Relaxed point defects in YN (F-43m)

Each is one defect in a periodic cell, named by the atoms that it adds and removes. Nearby atoms may have rearranged, and its site needn't be the most stable one. Unless it was free, the lattice is the bulk crystal's, which may come from another functional.

One N vacancy (N31Y32, net moment 1 μB), relaxed in r2SCAN:
63
Lattice="0 10.5348 0 -10.5348 0 0 -10.5348 10.5348 10.5348" pbc="T T T"
Y -5.271 0.006 0.006
Y -2.63 2.628 0.006
Y -10.529 5.263 0.006
Y -7.907 7.905 0.006
N -3.951 1.317 1.317
N -11.848 3.947 1.337
N -6.588 3.947 1.297
N -9.218 6.584 1.317
N -3.951 6.584 1.317
N -6.588 9.222 1.337
N -1.313 9.222 1.297
Y -5.271 2.628 2.628
Y -7.907 5.263 2.628
Y -2.641 5.274 2.639
Y -10.529 7.905 2.628
Y -5.261 7.894 2.639
Y -2.63 10.541 2.628
Y -10.583 2.682 2.682
Y -7.853 10.486 2.682
N -9.238 3.947 3.947
N -3.956 3.947 3.947
N -11.848 6.589 3.947
N -6.588 6.579 3.947
N -14.48 9.221 3.947
N -9.198 9.222 3.947
N -6.588 11.832 3.947
N -11.848 11.871 3.947
Y -10.54 5.274 5.274
Y -5.269 5.266 5.266
Y -13.167 7.902 5.266
Y -7.896 7.894 5.274
Y -15.795 10.529 5.274
Y -10.529 10.541 5.263
Y -13.175 13.174 5.274
Y -7.907 13.162 5.263
N -14.485 6.584 6.584
N -9.218 6.584 6.584
N -17.123 9.221 6.589
N -11.848 9.221 6.579
N -14.485 11.852 6.584
N -9.218 11.852 6.584
N -11.848 14.482 6.589
N -6.588 14.482 6.579
Y -15.803 7.902 7.902
Y -10.54 7.894 7.894
Y -13.175 10.529 7.894
Y -7.907 10.541 7.905
Y -15.795 13.174 7.894
Y -10.529 13.162 7.905
Y -13.167 15.801 7.902
Y -7.896 15.809 7.894
N -14.491 9.221 9.221
N -9.238 9.222 9.222
N -11.848 11.832 9.222
N -17.123 11.871 9.222
N -19.733 14.482 9.222
N -14.48 14.482 9.221
N -17.123 17.124 9.221
N -11.848 17.114 9.221
Y -10.583 10.486 10.486
Y -18.387 13.217 10.486
Y -15.795 15.809 10.529
Y -13.175 18.429 10.529
